Relaxed structures from a DFT study of the intrinsic stacking fault on (111) in a random fcc Cu0.833Ni0.167 alloy

They can include metastable forms and reference structures, such as a clean host or a free molecule. Learned potentials proposed many of the starting structures, and made any amorphous part.

The alloy (Cu60Ni12), relaxed in r2SCAN:
72
Lattice="7.5395 -4.353 0 0 8.7059 0 1.2566 0.7255 12.3286" pbc="T T T"
Cu 5.035 -1.471 1.028
Cu 7.544 -1.462 1.018
Cu 1.238 0.728 1.016
Cu 3.771 0.723 1.025
Cu 6.288 0.728 1.027
Cu 2.512 2.909 1.02
Cu 5.017 2.917 1.026
Cu 7.525 2.921 1.022
Cu 1.273 5.086 1.038
Ni 6.263 5.077 1.034
Cu 2.519 7.243 1.031
Ni 3.786 5.089 1.053
Cu 7.521 -2.913 3.067
Cu 3.78 -0.742 3.08
Cu 6.285 -0.736 3.083
Cu 7.548 1.448 3.094
Cu 2.507 1.451 3.075
Cu 5.029 1.456 3.085
Cu 1.25 3.641 3.095
Cu 3.76 3.646 3.076
Cu 6.275 3.631 3.083
Ni 2.541 5.802 3.063
Ni 5.015 5.791 3.055
Cu 1.27 7.964 3.077
Cu 6.283 -2.171 5.121
Cu 2.518 -0.001 5.133
Cu 5.046 0.01 5.136
Ni 7.534 0.016 5.146
Cu 1.247 2.183 5.131
Cu 3.781 2.181 5.131
Ni 6.288 2.169 5.127
Cu 7.534 4.337 5.133
Cu 2.5 4.365 5.137
Cu 5.025 4.357 5.128
Cu 1.251 6.512 5.126
Cu 3.774 6.519 5.117
Cu 5.021 -1.459 7.188
Cu 7.537 -1.432 7.182
Cu 1.256 0.729 7.186
Cu 3.768 0.727 7.188
Cu 6.294 0.724 7.178
Cu 2.517 2.92 7.185
Cu 5.036 2.914 7.177
Cu 7.54 2.892 7.182
Ni 1.264 5.073 7.171
Ni 3.757 5.078 7.176
Cu 6.274 5.077 7.19
Cu 2.511 7.23 7.179
Cu 7.532 -2.902 9.247
Cu 3.78 -0.726 9.243
Ni 6.28 -0.727 9.237
Cu 7.542 1.446 9.226
Cu 5.04 1.453 9.235
Cu 1.251 3.63 9.238
Cu 3.776 3.628 9.236
Ni 6.286 3.627 9.235
Cu 2.514 5.794 9.222
Cu 5.029 5.797 9.233
Cu 1.248 7.991 9.248
Cu 2.505 1.456 9.257
Cu 5.031 -1.457 11.301
Cu 7.55 -1.461 11.297
Ni 1.251 0.745 11.318
Cu 3.749 0.734 11.302
Cu 6.282 0.713 11.289
Ni 2.516 2.895 11.295
Cu 5.022 2.905 11.285
Cu 7.532 2.91 11.288
Cu 1.268 5.067 11.299
Cu 3.776 5.081 11.311
Cu 6.292 5.08 11.312
Cu 2.5 7.266 11.301

The alloy (Cu60Ni12), relaxed in r2SCAN:
72
Lattice="7.5396 -4.353 0 0 8.706 0 -1.2566 0.7255 12.3268" pbc="T T T"
Cu 5.027 -2.898 1.039
Ni 3.774 -0.717 1.048
Cu 2.531 1.444 1.039
Ni 5.019 1.433 1.046
Cu 1.269 3.635 1.037
Cu 3.779 3.625 1.027
Cu 6.27 3.628 1.04
Cu -0.011 5.804 1.041
Cu 2.521 5.808 1.037
Cu 1.259 -0.721 1.053
Cu 6.272 -0.73 1.056
Cu -0.007 1.452 1.055
Cu 3.786 -2.174 3.098
Ni 6.296 -2.184 3.102
Ni -0.01 0.01 3.096
Cu 2.504 -0.006 3.097
Cu 5.029 -0.008 3.092
Cu 1.246 2.166 3.095
Cu 3.774 2.173 3.093
Cu 6.28 2.185 3.084
Cu 0.006 4.347 3.108
Cu 2.521 4.36 3.111
Cu 5.033 4.369 3.107
Cu 1.253 6.533 3.107
Cu 6.273 -3.62 5.144
Cu 1.25 0.721 5.141
Cu 6.295 0.729 5.147
Cu 0.006 2.914 5.148
Cu 0.003 7.256 5.137
Cu 5.025 -1.466 5.157
Cu 3.77 0.711 5.157
Cu 2.514 2.917 5.153
Cu 5.017 2.908 5.15
Ni 1.279 5.081 5.152
Ni 3.764 5.078 5.163
Cu 2.521 7.238 5.161
Ni 5.008 -2.892 7.195
Cu 1.267 -0.729 7.203
Ni 3.779 -0.75 7.215
Cu 6.272 -0.733 7.203
Cu 2.515 1.435 7.199
Cu 5.017 1.437 7.204
Cu -0.018 1.453 7.2
Cu 1.262 3.636 7.208
Cu 3.769 3.643 7.207
Cu 6.275 3.638 7.202
Cu 0.006 5.805 7.188
Cu 2.53 5.801 7.205
Cu 6.269 -2.181 9.246
Cu 2.529 -0.019 9.249
Ni 3.77 6.514 9.233
Cu 0.004 -0.002 9.258
Cu 5.015 -0.007 9.252
Cu 1.264 2.185 9.252
Cu 3.761 2.192 9.255
Cu 6.282 2.181 9.252
Cu 0.016 4.358 9.261
Ni 2.514 4.372 9.274
Cu 5.004 4.373 9.251
Cu 1.272 6.514 9.258
Cu 2.521 -1.455 11.308
Cu 5.008 -1.467 11.293
Cu 1.264 0.723 11.316
Cu 3.765 0.737 11.328
Cu 6.286 0.723 11.31
Cu -0.003 2.906 11.31
Cu 2.519 2.928 11.306
Cu 5.013 2.915 11.318
Ni 1.267 5.07 11.304
Ni 3.746 5.088 11.277
Cu 6.272 5.075 11.312
Cu 0.011 7.24 11.311

The alloy (Cu60Ni12), relaxed in r2SCAN:
72
Lattice="7.5396 -4.353 0 0 8.706 0 0 -1.451 12.3258" pbc="T T T"
Cu 6.273 -3.627 1.029
Cu 2.521 -1.456 1.039
Ni 5.027 -1.437 1.032
Cu 7.517 -1.446 1.032
Cu 1.248 0.722 1.044
Cu 3.785 0.724 1.035
Ni 6.279 0.721 1.033
Cu 2.511 2.904 1.03
Cu 5.035 2.9 1.026
Cu 1.253 5.078 1.034
Cu 3.776 5.077 1.01
Cu 0.005 7.246 1.054
Cu 3.763 -2.175 3.084
Cu 6.284 -2.186 3.088
Ni 0.007 -0.007 3.099
Cu 2.503 -0.006 3.092
Cu 5.035 -0.006 3.08
Cu 7.538 0.017 3.083
Cu 1.263 2.173 3.103
Cu 3.774 2.186 3.113
Cu 6.285 2.183 3.1
Cu 2.508 4.362 3.099
Cu 5.039 4.35 3.102
Ni 1.246 6.544 3.097
Cu 2.505 -1.454 5.138
Cu 1.262 0.738 5.146
Cu 0.013 2.905 5.146
Cu 7.527 2.91 5.146
Cu 1.26 5.079 5.14
Cu 6.281 -3.641 5.158
Cu 5.025 -1.463 5.154
Cu 3.771 0.741 5.153
Cu 6.272 0.732 5.15
Ni 2.535 2.907 5.153
Ni 5.022 2.904 5.164
Cu 3.775 5.064 5.159
Ni 5.034 -2.925 7.213
Cu 7.528 -2.909 7.202
Cu 1.239 -0.723 7.199
Cu 3.771 -0.741 7.198
Cu 6.274 -0.74 7.202
Cu 2.519 1.461 7.206
Cu 5.024 1.466 7.206
Cu 7.531 1.462 7.201
Cu 1.263 3.628 7.189
Cu 3.786 3.625 7.207
Ni 6.264 3.639 7.195
Cu 2.525 5.803 7.202
Cu 7.527 -4.357 9.246
Cu 3.789 -2.195 9.249
Cu 2.522 0.007 9.249
Ni 5.032 4.339 9.231
Cu 6.277 -2.186 9.25
Cu 5.018 0.013 9.255
Cu 7.538 0.001 9.25
Cu 1.273 2.181 9.264
Ni 3.772 2.196 9.276
Cu 6.26 2.195 9.25
Cu 2.529 4.339 9.26
Cu 1.26 6.526 9.256
Cu 6.261 -3.644 11.295
Cu 2.518 -1.45 11.304
Cu 5.035 -1.449 11.32
Cu 1.255 0.73 11.306
Cu 6.282 0.733 11.311
Cu 3.77 0.751 11.297
Cu 0.004 2.901 11.31
Ni 2.525 2.893 11.3
Ni 5.002 2.907 11.277
Cu 7.527 2.895 11.307
Cu 1.269 5.063 11.307
Cu 3.782 5.067 11.301

The alloy (Cu60Ni12), relaxed in r2SCAN:
72
Lattice="7.5396 -4.353 0 0 8.706 0 1.2566 0.7255 12.3267" pbc="T T T"
Cu 7.516 -1.456 1.038
Ni 5.028 -1.435 1.029
Cu 1.246 0.721 1.045
Cu 3.784 0.726 1.028
Ni 6.279 0.716 1.028
Cu 2.513 2.906 1.026
Cu 5.036 2.902 1.018
Cu 7.544 2.895 1.039
Cu 1.252 5.07 1.022
Cu 3.776 5.083 1.009
Cu 6.27 5.088 1.023
Cu 2.52 7.259 1.038
Ni 7.539 -2.92 3.098
Cu 3.77 -0.732 3.079
Cu 6.283 -0.727 3.073
Cu 2.496 1.44 3.084
Cu 5.034 1.456 3.077
Cu 7.54 1.459 3.076
Cu 1.245 3.611 3.086
Cu 3.771 3.636 3.088
Cu 6.3 3.647 3.091
Cu 2.52 5.802 3.089
Cu 5.042 5.807 3.087
Ni 1.26 7.987 3.087
Cu 1.232 0.727 5.143
Cu 3.765 0.727 5.141
Cu 2.525 2.917 5.144
Cu 5.032 2.921 5.146
Cu 7.535 2.908 5.14
Cu 1.27 5.079 5.14
Ni 3.796 5.086 5.148
Ni 6.281 5.087 5.149
Cu 2.509 7.255 5.136
Cu 5.029 -1.464 5.157
Cu 7.529 -1.47 5.153
Cu 6.285 0.709 5.153
Ni 7.52 -2.889 7.199
Cu 3.779 -0.73 7.201
Ni 6.292 -0.749 7.216
Cu 5.028 1.438 7.197
Cu 7.53 1.437 7.201
Cu 2.493 1.454 7.198
Cu 1.245 3.622 7.199
Cu 3.777 3.638 7.206
Cu 6.282 3.644 7.204
Cu 2.522 5.803 7.188
Cu 5.044 5.801 7.208
Cu 1.247 7.99 7.203
Ni 6.287 -2.188 9.232
Cu 5.043 -0.017 9.247
Cu 1.243 2.174 9.246
Cu 3.776 2.185 9.249
Cu 1.256 6.53 9.247
Cu 2.516 -0.002 9.254
Cu 7.533 -0.009 9.251
Cu 6.274 2.191 9.253
Cu 2.53 4.357 9.264
Ni 5.029 4.373 9.276
Cu 7.516 4.372 9.251
Cu 3.786 6.516 9.261
Cu 5.039 -1.46 11.304
Cu 7.518 -1.467 11.296
Cu 1.243 0.72 11.306
Cu 3.771 0.73 11.305
Cu 6.289 0.728 11.319
Cu 2.51 2.907 11.311
Cu 5.024 2.928 11.295
Cu 7.539 2.907 11.312
Cu 1.26 5.076 11.312
Ni 3.784 5.073 11.3
Ni 6.261 5.082 11.275
Cu 2.527 7.241 11.304

The alloy (Cu60Ni12), relaxed in r2SCAN:
72
Lattice="7.5396 -4.353 0 0 8.706 0 -1.2566 0.7255 12.3284" pbc="T T T"
Cu 6.269 -3.616 1.019
Cu 2.517 -1.447 1.04
Ni 5.026 -1.433 1.028
Cu 1.249 0.722 1.041
Cu 3.784 0.727 1.026
Ni 6.278 0.714 1.027
Cu -0.022 2.9 1.037
Cu 2.513 2.908 1.023
Cu 5.035 2.903 1.02
Cu 1.25 5.069 1.021
Cu 3.773 5.084 1.007
Cu 0.002 7.247 1.038
Cu 5.035 -2.899 3.073
Ni 1.247 -0.713 3.082
Cu 3.76 -0.731 3.078
Cu 6.282 -0.73 3.068
Ni 0.01 1.442 3.076
Cu 2.501 1.442 3.08
Cu 5.033 1.453 3.073
Cu 1.258 3.619 3.088
Cu 3.774 3.636 3.091
Cu 6.29 3.647 3.087
Cu -0.003 5.812 3.072
Cu 2.509 5.804 3.084
Cu 6.275 -2.196 5.128
Cu 0 0.004 5.122
Cu 2.521 -0.01 5.139
Cu 5.019 -0.003 5.143
Cu 1.253 2.184 5.133
Cu 3.769 2.199 5.137
Cu 6.273 2.192 5.139
Cu 0.004 4.354 5.134
Ni 2.52 4.353 5.134
Ni 5.01 4.366 5.148
Cu 1.265 6.526 5.123
Cu 3.775 6.516 5.151
Ni 5.017 -2.895 7.198
Ni 3.778 -0.757 7.211
Cu 1.263 -0.73 7.193
Cu 6.278 -0.736 7.195
Cu 2.521 1.431 7.194
Cu 5.017 1.432 7.199
Cu -0.011 1.454 7.195
Cu 1.278 3.634 7.199
Cu 3.769 3.642 7.193
Cu 6.265 3.642 7.19
Cu 0.002 5.807 7.193
Cu 2.531 5.798 7.208
Cu 6.272 -2.179 9.247
Cu 2.532 -0.019 9.246
Cu 1.265 2.183 9.249
Cu 6.282 2.178 9.25
Ni 3.776 6.516 9.238
Cu 5.022 -0.01 9.251
Cu 3.763 2.19 9.254
Cu 0.021 4.356 9.261
Ni 2.519 4.373 9.275
Cu 5.003 4.37 9.253
Cu 1.275 6.518 9.258
Cu 0.001 8.702 9.251
Cu 5.006 -1.466 11.297
Cu 1.259 0.727 11.302
Cu 3.777 0.728 11.319
Cu 6.288 0.722 11.31
Cu -0.002 2.908 11.31
Cu 2.512 2.928 11.295
Cu 5.025 2.907 11.314
Ni 1.272 5.074 11.299
Ni 3.747 5.082 11.278
Cu 6.271 5.073 11.308
Cu 0.014 7.241 11.304
Cu 2.525 7.247 11.306

The alloy (Cu60Ni12), relaxed in r2SCAN:
72
Lattice="7.5396 -4.353 0 0 8.706 0 0 -1.451 12.327" pbc="T T T"
Cu 6.27 -3.617 1.021
Cu 7.52 -1.454 1.039
Cu 2.518 -1.445 1.038
Ni 5.026 -1.431 1.028
Cu 1.246 0.724 1.043
Cu 3.785 0.727 1.024
Ni 6.28 0.713 1.028
Cu 2.515 2.909 1.023
Cu 5.036 2.901 1.024
Cu 1.253 5.069 1.017
Cu 3.774 5.084 1.01
Cu 0.002 7.248 1.037
Cu 5.038 -2.898 3.072
Ni 1.247 -0.712 3.082
Cu 3.76 -0.731 3.076
Cu 6.284 -0.733 3.069
Ni 0.011 1.442 3.082
Cu 2.504 1.442 3.079
Cu 5.033 1.448 3.075
Cu 7.537 1.457 3.068
Cu 1.26 3.62 3.09
Cu 3.775 3.637 3.093
Cu 6.292 3.646 3.09
Cu 2.508 5.806 3.082
Cu 7.531 -4.345 5.127
Cu 3.776 -2.196 5.136
Cu 6.28 -2.193 5.13
Cu 2.512 -0.006 5.127
Cu 5.025 -0.012 5.14
Cu 1.258 2.187 5.13
Cu 3.772 2.194 5.131
Cu 6.274 2.186 5.133
Cu 0.007 4.354 5.13
Ni 2.53 4.355 5.13
Ni 5.021 4.354 5.14
Cu 1.262 6.528 5.118
Ni 6.259 -3.628 7.179
Cu 2.532 -1.454 7.189
Ni 5.033 -1.459 7.184
Cu 7.519 -1.471 7.188
Cu 1.238 0.723 7.188
Cu 3.773 0.732 7.194
Cu 6.279 0.72 7.189
Cu 2.515 2.9 7.19
Cu 5.023 2.918 7.2
Cu 7.538 2.905 7.186
Cu 1.265 5.07 7.174
Cu 3.787 5.073 7.181
Cu 7.523 -4.342 9.238
Cu 3.783 -2.191 9.244
Cu 6.276 -2.189 9.234
Cu 2.519 0.009 9.244
Cu 5.018 -0.004 9.24
Cu 7.538 0.001 9.246
Ni 5.036 4.339 9.248
Cu 1.253 6.531 9.245
Cu 1.28 2.186 9.259
Ni 3.779 2.194 9.268
Cu 6.256 2.182 9.259
Cu 2.533 4.346 9.253
Cu 6.264 -3.639 11.3
Cu 2.512 -1.447 11.304
Cu 5.034 -1.45 11.312
Cu 1.257 0.733 11.307
Cu 6.278 0.728 11.315
Cu 3.771 0.751 11.294
Cu 0.004 2.9 11.31
Ni 2.533 2.898 11.295
Ni 5.003 2.906 11.282
Cu 7.526 2.9 11.305
Cu 1.268 5.066 11.302
Cu 3.78 5.069 11.308

The alloy (Cu60Ni12), relaxed in r2SCAN:
72
Lattice="7.5396 -4.353 0 0 8.706 0 1.2566 0.7255 12.3268" pbc="T T T"
Cu 7.526 -1.452 1.039
Ni 5.026 -1.436 1.03
Cu 1.248 0.725 1.043
Cu 3.785 0.723 1.025
Ni 6.278 0.713 1.029
Cu 2.516 2.912 1.017
Cu 5.036 2.901 1.024
Cu 7.538 2.895 1.034
Cu 1.255 5.07 1.014
Cu 3.774 5.084 1.015
Cu 6.271 5.088 1.026
Cu 2.518 7.259 1.038
Ni 7.552 -2.91 3.082
Cu 3.76 -0.732 3.077
Cu 6.285 -0.733 3.07
Cu 2.504 1.443 3.074
Cu 5.032 1.448 3.072
Cu 7.537 1.458 3.066
Cu 1.263 3.621 3.087
Cu 3.775 3.635 3.091
Cu 6.291 3.645 3.092
Cu 2.508 5.805 3.084
Cu 5.039 5.808 3.076
Ni 1.245 7.991 3.08
Cu 6.28 -2.191 5.134
Cu 2.507 -0.002 5.122
Cu 5.025 -0.014 5.141
Cu 7.552 0.003 5.127
Cu 1.261 2.19 5.127
Cu 3.771 2.191 5.131
Cu 6.273 2.183 5.134
Ni 2.533 4.356 5.133
Ni 5.018 4.352 5.14
Cu 7.528 4.362 5.126
Cu 1.261 6.529 5.119
Cu 3.776 6.512 5.14
Ni 5.033 -1.477 7.194
Cu 7.524 -1.462 7.182
Cu 1.236 0.728 7.18
Cu 3.77 0.715 7.184
Cu 6.275 0.711 7.184
Cu 2.519 2.909 7.186
Cu 5.026 2.918 7.187
Cu 7.534 2.911 7.18
Cu 1.265 5.077 7.171
Cu 3.786 5.076 7.183
Ni 6.259 5.09 7.175
Cu 2.525 7.254 7.184
Cu 7.513 -2.91 9.239
Cu 3.788 -0.741 9.232
Cu 6.27 -0.732 9.235
Cu 2.516 1.461 9.239
Cu 5.023 1.473 9.239
Cu 7.544 1.451 9.236
Cu 1.261 3.622 9.239
Ni 3.772 3.648 9.249
Cu 6.274 3.649 9.232
Cu 2.537 5.787 9.244
Ni 5.026 5.788 9.229
Cu 1.264 7.978 9.24
Cu 5.032 -1.472 11.299
Cu 7.531 -1.458 11.307
Cu 1.242 0.728 11.301
Cu 3.765 0.722 11.301
Cu 6.288 0.718 11.311
Cu 2.528 2.92 11.295
Cu 5.023 2.916 11.291
Cu 7.527 2.904 11.307
Cu 1.262 5.082 11.306
Ni 3.796 5.08 11.272
Ni 6.263 5.083 11.288
Cu 2.519 7.247 11.297
